Relaxed surfaces of CuAl4Sc (P4/mmm)

Miller indices refer to the conventional cell with roughly a = 4.0 Å, c = 11.5 Å. A slab's termination, or an adsorbate's site, needn't be the most stable one. Unless it was free, the lattice is the bulk crystal's, which may come from another functional.

A (113) slab (40 Al, 10 Cu and 10 Sc atoms), relaxed in r2SCAN:
60
Lattice="5.666 0 0 2.833 14.5381 0 0 0 24.4559" pbc="T T F"
Al 2.833 3.148 7.409
Al 1.441 5.604 7.419
Al 4.225 5.604 7.419
Al 1.36 0.529 7.489
Al 4.306 0.529 7.489
Sc 5.666 3.088 7.559
Sc 2.833 8.228 7.661
Cu 2.833 12.916 7.748
Al 5.666 8.567 7.773
Al 4.247 10.901 7.884
Al 7.085 10.901 7.884
Cu 5.666 13.059 7.859
Al 1.437 3.984 9.835
Al 4.229 3.984 9.835
Sc 5.666 6.513 9.847
Sc 2.833 1.432 9.906
Al 5.666 1.408 9.867
Al 2.833 6.476 9.88
Al 4.246 13.404 9.873
Al 7.086 13.404 9.873
Cu 5.666 11.237 10.031
Al 4.228 9.101 10.112
Al 7.104 9.101 10.112
Cu 2.833 11.265 10.118
Al 1.417 2.3 12.228
Al 4.25 2.3 12.228
Sc 2.833 4.803 12.201
Al 5.666 4.844 12.215
Cu 2.833 9.57 12.228
Cu 5.666 9.57 12.228
Al 4.253 11.752 12.166
Al 7.079 11.752 12.166
Al 5.666 14.295 12.24
Al 4.253 7.387 12.29
Al 7.079 7.387 12.29
Sc 2.833 14.336 12.255
Cu 2.833 7.874 14.338
Al 4.228 10.038 14.344
Al 7.104 10.038 14.344
Cu 5.666 7.902 14.425
Al 1.396 0.617 14.621
Al 4.27 0.617 14.621
Al 2.833 3.193 14.589
Sc 5.666 3.169 14.55
Al 1.42 5.735 14.583
Al 4.246 5.735 14.583
Sc 5.666 12.626 14.609
Al 2.833 12.663 14.576
Cu 5.666 6.08 16.597
Al 4.247 8.238 16.572
Al 7.085 8.238 16.572
Cu 2.833 6.223 16.707
Al 5.666 10.572 16.683
Sc 2.833 10.911 16.795
Sc 2.833 1.513 16.896
Al 5.666 1.453 17.047
Al 1.473 4.072 16.967
Al 4.193 4.072 16.967
Al 4.225 13.535 17.036
Al 7.107 13.535 17.036

A (001) slab (8 Al, 2 Cu and 2 Sc atoms), relaxed in r2SCAN with the first 4 atoms held:
12
Lattice="4.0065 0 0 0 4.0065 0 0 0 24.5667" pbc="T T F"
Sc 0 0 11.631
Al 2.003 2.003 11.676
Al 2.003 0 13.804
Al 0 2.003 13.804
Sc 0 0 7.435
Al 2.003 2.003 7.612
Al 2.003 0 9.545
Al 0 2.003 9.545
Cu 0 0 15.322
Cu 2.003 2.003 15.462
Al 2.003 0 17.082
Al 0 2.003 17.082

A (112) slab (40 Al, 10 Cu and 10 Sc atoms), relaxed in r2SCAN with the first 24 atoms held:
60
Lattice="5.666 0 0 0 13.0853 0 0 0 27.3063" pbc="T T F"
Cu 0 9.405 11.28
Cu 2.833 9.405 11.28
Al 1.417 7.299 11.84
Al 4.25 7.299 11.84
Sc 0 4.727 12.176
Al 2.833 4.767 12.195
Al 1.417 2.249 12.557
Al 4.25 2.249 12.557
Al 0 12.817 12.919
Sc 2.833 12.857 12.939
Al 1.417 10.285 13.274
Al 4.25 10.285 13.274
Cu 0 8.179 13.834
Cu 2.833 8.179 13.834
Al 1.417 6.072 14.394
Al 4.25 6.072 14.394
Al 0 3.54 14.749
Sc 2.833 3.5 14.73
Al 1.417 1.023 15.111
Al 4.25 1.023 15.111
Sc 0 11.63 15.492
Al 2.833 11.59 15.473
Al 1.417 9.058 15.828
Al 4.25 9.058 15.828
Al 1.399 4.542 7.445
Al 4.267 4.542 7.445
Al 0 2.209 7.657
Sc 2.833 2.12 7.865
Al 1.474 12.664 8.169
Al 4.192 12.664 8.169
Cu 2.833 10.565 8.823
Cu 0 10.738 8.86
Al 0 6.089 9.281
Al 1.38 8.571 9.274
Al 4.286 8.571 9.274
Sc 2.833 5.994 9.584
Al 1.404 3.492 9.971
Al 4.262 3.492 9.971
Sc 0 0.985 10.379
Al 2.833 0.955 10.382
Al 1.42 11.506 10.769
Al 4.246 11.506 10.769
Cu 2.833 6.934 16.296
Cu 0 6.955 16.362
Al 1.416 4.834 16.901
Al 4.25 4.834 16.901
Sc 0 2.279 17.233
Al 2.833 2.281 17.295
Al 1.406 12.843 17.788
Al 4.26 12.843 17.788
Al 0 10.111 18.032
Sc 2.833 10.351 18.08
Al 1.41 7.73 18.379
Al 4.256 7.73 18.379
Cu 0 5.609 18.807
Cu 2.833 5.732 18.872
Al 1.46 3.63 19.473
Al 4.206 3.63 19.473
Sc 2.833 1.093 19.888
Al 0 1.223 19.967

A (100) slab (24 Al, 6 Cu and 6 Sc atoms), relaxed in r2SCAN with the first 12 atoms held:
36
Lattice="4.0065 0 0 0 11.795 0 0 0 24.9162" pbc="T T F"
Cu 2.003 0 11.456
Al 0 1.656 11.456
Al 2.003 3.785 11.456
Al 0 5.898 11.456
Al 2.003 8.01 11.456
Al 0 10.139 11.456
Cu 0 0 13.46
Al 2.003 1.656 13.46
Sc 0 3.83 13.46
Al 2.003 5.898 13.46
Sc 0 7.966 13.46
Al 2.003 10.139 13.46
Al 0 5.898 7.324
Al 0 1.566 7.392
Al 2.003 3.712 7.375
Al 2.003 8.083 7.375
Al 0 10.229 7.392
Cu 2.003 0 7.536
Al 2.003 1.665 9.45
Sc 0 3.83 9.421
Al 2.003 5.898 9.442
Sc 0 7.965 9.421
Al 2.003 10.13 9.45
Cu 0 0 9.481
Cu 2.003 0 15.349
Al 0 1.686 15.44
Al 0 10.109 15.44
Al 2.003 3.809 15.536
Al 2.003 7.986 15.536
Al 0 5.898 15.573
Cu 0 0 17.258
Al 2.003 1.521 17.422
Al 2.003 10.274 17.422
Al 2.003 5.898 17.485
Sc 0 3.717 17.586
Sc 0 8.078 17.586
